Relaxed structures from a DFT study of one Ni atom on free-standing pristine monolayer GaS

They can include metastable forms and reference structures, such as a clean host or a free molecule. Learned potentials proposed many of the starting structures, and made any amorphous part.

A slab (Ga32NiS32, net moment 2 μB), relaxed in r2SCAN+rVV10:
65
Lattice="14.3082 0 0 -7.1541 12.3913 0 0 0 19" pbc="T T F"
S 12.511 1.13 6.858
S 3.488 10.284 6.858
S 7.196 10.301 6.948
S 5.349 1.039 7.018
S 8.923 1.044 7.006
S -0.002 4.138 7.029
S 3.574 4.132 7.034
S 7.14 4.141 7.018
S 10.718 4.153 7.017
S -1.803 7.236 7.022
S 1.78 7.226 7.029
S -0.026 10.326 7.017
S 1.781 1.012 7.065
S 5.38 7.245 7.065
S 8.916 7.252 7.092
S -3.611 10.337 7.091
Ga 5.322 11.383 7.669
Ga -0.017 2.066 8.086
Ga 3.573 2.068 8.115
Ga 7.133 2.077 8.091
Ga 10.725 2.074 8.059
Ga -1.796 5.174 8.099
Ga 1.788 5.163 8.108
Ga 5.361 5.165 8.115
Ga 8.925 5.162 8.108
Ga -3.576 8.26 8.138
Ga -0.014 8.261 8.099
Ga 3.568 8.275 8.086
Ga -1.796 11.374 8.108
Ga 1.778 11.359 8.059
Ga 7.136 8.301 8.188
Ga -5.409 11.354 8.188
Ga 5.22 11.443 10.051
Ga -0.016 2.054 10.538
Ga 7.133 2.077 10.531
Ga 10.731 2.061 10.516
Ga 8.944 5.143 10.537
Ga -1.785 5.164 10.538
Ga 1.792 5.161 10.542
Ga 0.001 8.257 10.538
Ga 3.579 8.279 10.538
Ga -1.771 11.367 10.537
Ga 1.791 11.36 10.516
Ga 3.569 2.061 10.553
Ga 5.365 5.172 10.553
Ga -3.558 8.249 10.57
Ga 7.171 8.324 10.66
Ga -5.412 11.312 10.66
S 1.771 1.043 11.623
S 5.364 1.036 11.62
S 8.936 1.036 11.575
S 12.505 1.02 11.586
S 0.001 4.126 11.601
S 3.576 4.131 11.619
S 7.15 4.129 11.621
S 10.738 4.113 11.599
S -1.768 7.216 11.631
S 1.792 7.229 11.601
S 5.348 7.238 11.624
S 8.973 7.178 11.617
S -3.519 10.325 11.617
S 0.018 10.328 11.599
S 3.58 10.344 11.586
S 7.39 10.19 11.983
Ni 5.576 11.236 12.142

A slab (Ga32NiS32, net moment 2 μB), relaxed in r2SCAN+rVV10:
65
Lattice="14.3082 0 0 -7.1541 12.3913 0 0 0 19" pbc="T T F"
S 1.805 1.016 7.145
S 5.384 1.016 7.145
S 0.011 4.122 7.144
S 3.594 4.12 7.13
S 7.177 4.122 7.145
S 10.748 4.13 7.135
S 1.8 7.222 7.144
S 5.388 7.222 7.144
S 0.008 10.311 7.135
S 7.179 10.311 7.133
S 8.973 1.015 7.176
S 12.523 1.015 7.179
S -1.771 7.218 7.16
S 8.959 7.218 7.159
S -3.56 10.316 7.159
S 3.593 10.331 7.179
Ga 0.017 2.055 8.206
Ga 3.594 2.058 8.212
Ga 7.172 2.054 8.206
Ga 10.746 2.082 8.241
Ga -1.777 5.15 8.229
Ga 1.808 5.151 8.212
Ga 5.38 5.151 8.212
Ga 8.965 5.151 8.229
Ga 3.594 8.25 8.206
Ga -3.56 8.251 8.23
Ga 0.016 8.257 8.229
Ga 7.172 8.257 8.228
Ga -5.354 11.344 8.228
Ga -1.768 11.344 8.229
Ga 1.781 11.336 8.241
Ga 5.407 11.334 8.24
Ga 0.031 2.061 10.635
Ga 3.595 2.058 10.649
Ga 7.161 2.061 10.636
Ga 1.808 5.151 10.649
Ga 5.381 5.151 10.649
Ga 3.595 8.236 10.635
Ga 10.747 2.124 10.677
Ga -1.772 5.15 10.671
Ga 8.96 5.152 10.671
Ga -3.56 8.251 10.666
Ga 0.02 8.252 10.671
Ga 7.169 8.253 10.671
Ga -5.352 11.349 10.671
Ga -1.771 11.349 10.671
Ga 1.745 11.315 10.677
Ga 5.441 11.314 10.677
S 1.814 1.03 11.724
S 5.376 1.03 11.724
S 0.028 4.122 11.724
S 3.594 4.12 11.722
S 7.161 4.122 11.724
S -1.771 7.217 11.736
S 1.809 7.207 11.724
S 5.38 7.207 11.724
S 8.958 7.219 11.737
S -3.562 10.317 11.737
Ni 3.601 12.376 11.678
S 10.747 4.147 11.777
S -0.007 10.304 11.777
S 7.191 10.304 11.778
S 8.859 1.081 11.87
S 12.638 1.091 11.87
S 3.585 10.194 11.87

A slab (Ga32NiS32), relaxed in r2SCAN+rVV10:
65
Lattice="14.3082 0 0 -7.1541 12.3913 0 0 0 19" pbc="T T F"
S 8.913 1.042 7.144
S 12.492 1.043 7.144
S -0.023 4.149 7.145
S 7.119 4.149 7.145
S 10.702 4.147 7.129
S 3.548 4.156 7.133
S -1.813 7.248 7.144
S 8.909 7.249 7.144
S -0.021 10.337 7.134
S 7.117 10.337 7.134
S 1.773 1.041 7.178
S 5.323 1.041 7.178
S 1.759 7.244 7.158
S 5.337 7.244 7.158
S 3.548 10.343 7.158
S -3.606 10.358 7.177
Ga -0.029 2.081 8.206
Ga 3.548 2.11 8.24
Ga 7.125 2.081 8.205
Ga 10.702 2.085 8.212
Ga -1.821 5.178 8.212
Ga 1.766 5.178 8.228
Ga 5.33 5.178 8.228
Ga 8.917 5.178 8.212
Ga -3.606 8.278 8.206
Ga -0.028 8.282 8.228
Ga 3.548 8.277 8.229
Ga 7.124 8.282 8.228
Ga -5.418 11.361 8.241
Ga -1.794 11.361 8.24
Ga 1.755 11.371 8.228
Ga 5.341 11.371 8.228
Ga -0.042 2.089 10.636
Ga 7.138 2.089 10.635
Ga 10.702 2.084 10.649
Ga -1.821 5.178 10.649
Ga 8.917 5.178 10.649
Ga -3.606 8.264 10.635
Ga 3.547 2.149 10.676
Ga 1.76 5.177 10.67
Ga 5.336 5.177 10.67
Ga -0.03 8.278 10.67
Ga 3.548 8.277 10.665
Ga 7.126 8.278 10.67
Ga -5.453 11.342 10.677
Ga -1.759 11.342 10.676
Ga 1.757 11.375 10.67
Ga 5.339 11.375 10.67
Ni 3.548 0.022 11.682
S 8.921 1.056 11.724
S 12.483 1.056 11.724
S 10.702 4.146 11.723
S -0.04 4.15 11.724
S 7.135 4.15 11.723
S -1.821 7.235 11.723
S 1.759 7.244 11.736
S 5.337 7.243 11.736
S 8.917 7.235 11.723
S 3.548 10.342 11.736
S 3.548 4.171 11.776
S -0.007 10.329 11.776
S 7.103 10.329 11.776
S 1.653 1.106 11.871
S 5.443 1.107 11.87
S -3.607 10.224 11.869

A slab (Ga32NiS32, net moment 2 μB), relaxed in r2SCAN+rVV10:
65
Lattice="14.3082 0 0 -7.1541 12.3913 0 0 0 19" pbc="T T F"
S 5.363 1.026 7.144
S 8.943 1.026 7.143
S -0.001 4.141 7.134
S 3.57 4.133 7.144
S 7.153 4.131 7.129
S 10.736 4.133 7.144
S 5.36 7.233 7.144
S 8.947 7.233 7.144
S -3.57 10.321 7.131
S 3.567 10.321 7.134
S 1.774 1.025 7.178
S 12.532 1.025 7.177
S -1.79 7.228 7.158
S 1.788 7.228 7.159
S -0.001 10.327 7.158
S 7.153 10.342 7.178
Ga -0.002 2.093 8.24
Ga 3.576 2.065 8.205
Ga 7.153 2.068 8.211
Ga 10.73 2.065 8.205
Ga -1.784 5.162 8.228
Ga 1.782 5.161 8.229
Ga 5.367 5.162 8.211
Ga 8.939 5.162 8.211
Ga -3.577 8.268 8.227
Ga -0.001 8.261 8.229
Ga 3.575 8.267 8.229
Ga 7.154 8.261 8.205
Ga -5.342 11.344 8.239
Ga 5.34 11.346 8.241
Ga -1.795 11.354 8.227
Ga 1.792 11.355 8.228
Ga 3.589 2.071 10.635
Ga 7.154 2.068 10.648
Ga 10.717 2.073 10.635
Ga 5.367 5.162 10.648
Ga 8.939 5.161 10.648
Ga 7.155 8.247 10.635
Ga -0.001 2.136 10.676
Ga -1.79 5.162 10.67
Ga 1.787 5.16 10.671
Ga -3.58 8.263 10.67
Ga -0.001 8.261 10.665
Ga 3.578 8.263 10.671
Ga -5.307 11.325 10.676
Ga 5.303 11.324 10.676
Ga -1.793 11.359 10.67
Ga 1.788 11.36 10.67
S 5.373 1.04 11.723
S 8.934 1.04 11.724
S 3.587 4.132 11.723
S 7.153 4.13 11.721
S 10.72 4.133 11.724
S -1.79 7.229 11.736
S 1.789 7.228 11.736
S 5.369 7.218 11.723
S 8.94 7.217 11.723
S -0.002 10.327 11.736
Ni -7.148 12.39 11.674
S -0.003 4.157 11.777
S -3.558 10.314 11.778
S 3.552 10.314 11.777
S 1.89 1.1 11.871
S 12.416 1.09 11.866
S 7.144 10.205 11.869

A slab (Ga32NiS32, net moment 2 μB), relaxed in r2SCAN+rVV10:
65
Lattice="14.3082 0 0 -7.1541 12.3913 0 0 0 19" pbc="T T F"
S 1.845 1.067 7.001
S 12.46 1.066 7.002
S 7.152 10.259 7.001
S 5.365 1.042 7.223
S 8.94 1.042 7.223
S 3.584 4.127 7.223
S 7.152 4.13 7.184
S 10.721 4.127 7.223
S -1.788 7.229 7.195
S 1.785 7.229 7.195
S 5.371 7.223 7.223
S 8.934 7.223 7.223
S -0.002 10.324 7.195
S -0.002 4.103 7.283
S -3.603 10.34 7.282
S 3.599 10.34 7.282
Ga -0.001 1.954 8.161
Ga -5.464 11.414 8.16
Ga 5.46 11.414 8.161
Ga 3.533 2.04 8.268
Ga 10.772 2.041 8.268
Ga 7.152 2.083 8.284
Ga -1.81 5.172 8.288
Ga 1.807 5.172 8.288
Ga 5.379 5.154 8.284
Ga 8.926 5.154 8.284
Ga -3.582 8.239 8.288
Ga 3.578 8.239 8.288
Ga -0.002 8.261 8.278
Ga 7.153 8.311 8.268
Ga -1.773 11.372 8.288
Ga 1.769 11.372 8.288
Ni -0.001 0 9.499
Ga 3.533 2.041 10.733
Ga 10.772 2.041 10.733
Ga 7.153 2.083 10.717
Ga -1.81 5.172 10.713
Ga 1.807 5.172 10.713
Ga 5.379 5.155 10.717
Ga 8.926 5.154 10.717
Ga -3.582 8.239 10.712
Ga 3.578 8.239 10.712
Ga -0.002 8.261 10.723
Ga 7.152 8.311 10.733
Ga -1.773 11.372 10.712
Ga 1.769 11.372 10.713
Ga -0.001 1.954 10.839
Ga -5.463 11.415 10.839
Ga 5.459 11.415 10.838
S -0.002 4.103 11.718
S -3.603 10.34 11.718
S 3.599 10.34 11.718
S 5.365 1.041 11.778
S 8.94 1.042 11.778
S 3.584 4.127 11.778
S 7.152 4.131 11.817
S 10.721 4.127 11.778
S -1.789 7.23 11.806
S 1.785 7.229 11.806
S 5.371 7.223 11.778
S 8.934 7.223 11.778
S -0.002 10.324 11.805
S 1.845 1.066 11.999
S 12.46 1.066 11.998
S 7.152 10.26 11.998

A slab (Ga32NiS32, net moment 2 μB), relaxed in r2SCAN+rVV10:
65
Lattice="14.3082 0 0 -7.1541 12.3913 0 0 0 19" pbc="T T F"
S 1.785 1.046 7.182
S 5.361 1.031 7.216
S 8.945 1.031 7.215
S 12.521 1.046 7.182
S -0.001 4.129 7.215
S 3.576 4.131 7.204
S 7.153 4.134 7.215
S 10.73 4.131 7.204
S -1.791 7.23 7.215
S 1.789 7.23 7.215
S 5.352 7.224 7.181
S 8.954 7.224 7.182
S -3.568 10.318 7.182
S -0.001 10.327 7.204
S 3.565 10.318 7.181
S 7.152 10.327 7.217
Ga -0.001 2.055 8.28
Ga 3.568 2.068 8.28
Ga 7.153 2.066 8.283
Ga 10.738 2.068 8.28
Ga -1.792 5.162 8.282
Ga 1.79 5.162 8.282
Ga 5.359 5.169 8.28
Ga 8.947 5.169 8.28
Ga 7.152 8.175 8.272
Ga -3.587 8.266 8.28
Ga -0.001 8.264 8.282
Ga 3.585 8.267 8.28
Ga -5.292 11.402 8.273
Ga -1.791 11.351 8.28
Ga 1.789 11.351 8.28
Ga 5.288 11.402 8.273
Ni 7.151 10.326 9.501
Ga -0.001 2.055 10.72
Ga 3.569 2.068 10.72
Ga 7.153 2.066 10.718
Ga 10.738 2.068 10.72
Ga -1.792 5.162 10.718
Ga 1.79 5.162 10.718
Ga 5.359 5.169 10.72
Ga 8.947 5.169 10.72
Ga 7.153 8.174 10.727
Ga -3.587 8.266 10.72
Ga -0.001 8.264 10.718
Ga 3.586 8.267 10.72
Ga -5.293 11.403 10.728
Ga -1.792 11.351 10.72
Ga 1.789 11.351 10.721
Ga 5.289 11.403 10.728
S 1.785 1.046 11.818
S 5.362 1.031 11.785
S 8.945 1.031 11.785
S 12.521 1.046 11.819
S -0.001 4.129 11.784
S 3.576 4.131 11.796
S 7.153 4.134 11.785
S 10.73 4.131 11.796
S -1.791 7.23 11.785
S 1.79 7.23 11.784
S 5.352 7.224 11.819
S 8.954 7.224 11.818
S -3.569 10.318 11.818
S -0.001 10.327 11.796
S 3.565 10.318 11.819
S 7.152 10.326 11.784

A slab (Ga32NiS32, net moment 2 μB), relaxed in r2SCAN+rVV10:
65
Lattice="14.3082 0 0 -7.1541 12.3913 0 0 0 19" pbc="T T F"
S 12.545 1.017 6.75
S 5.391 1.02 7.349
S 3.605 4.116 7.326
S 7.178 4.116 7.326
S -1.762 7.211 7.337
S 1.817 7.211 7.349
S 5.391 7.21 7.326
S 8.966 7.212 7.349
S -3.553 10.312 7.338
S 0.028 10.311 7.338
S 1.787 1.025 7.374
S 8.995 1.025 7.374
S 0.019 4.088 7.374
S 10.763 4.088 7.374
S 3.623 10.33 7.373
S 7.159 10.33 7.374
Ga -0.186 1.928 8.274
Ga 10.967 1.928 8.274
Ga 5.391 11.587 8.274
Ga 3.591 2.06 8.411
Ga 7.191 2.061 8.411
Ga -1.762 5.144 8.411
Ga 1.818 5.132 8.411
Ga 5.392 5.147 8.405
Ga 8.965 5.133 8.411
Ga -3.549 8.247 8.411
Ga 0.024 8.246 8.411
Ga 3.618 8.25 8.411
Ga 7.165 8.25 8.411
Ga -5.343 11.345 8.412
Ga -1.763 11.341 8.411
Ga 1.818 11.345 8.411
Ni 12.545 1.018 9.871
Ga 3.616 2.066 10.843
Ga 7.166 2.066 10.842
Ga 5.392 5.147 10.849
Ga -1.762 5.152 10.838
Ga 1.835 5.151 10.842
Ga 8.947 5.151 10.842
Ga 3.611 8.226 10.842
Ga 7.173 8.226 10.843
Ga -5.336 11.341 10.839
Ga 1.811 11.34 10.838
Ga -3.548 8.247 10.851
Ga 0.023 8.247 10.851
Ga -1.762 11.339 10.851
Ga -0.011 2.027 10.976
Ga 10.794 2.028 10.978
Ga 5.392 11.387 10.976
S 1.833 1.021 11.915
S 5.392 1.018 11.921
S 8.951 1.021 11.913
S 0.039 4.128 11.914
S 3.61 4.119 11.935
S 7.174 4.119 11.935
S 10.745 4.128 11.913
S -1.762 7.21 11.93
S 1.816 7.212 11.92
S 5.392 7.205 11.935
S 8.968 7.212 11.921
S -3.552 10.311 11.93
S 0.028 10.311 11.93
S 3.598 10.293 11.914
S 7.186 10.293 11.915
S 12.545 1.017 12.25
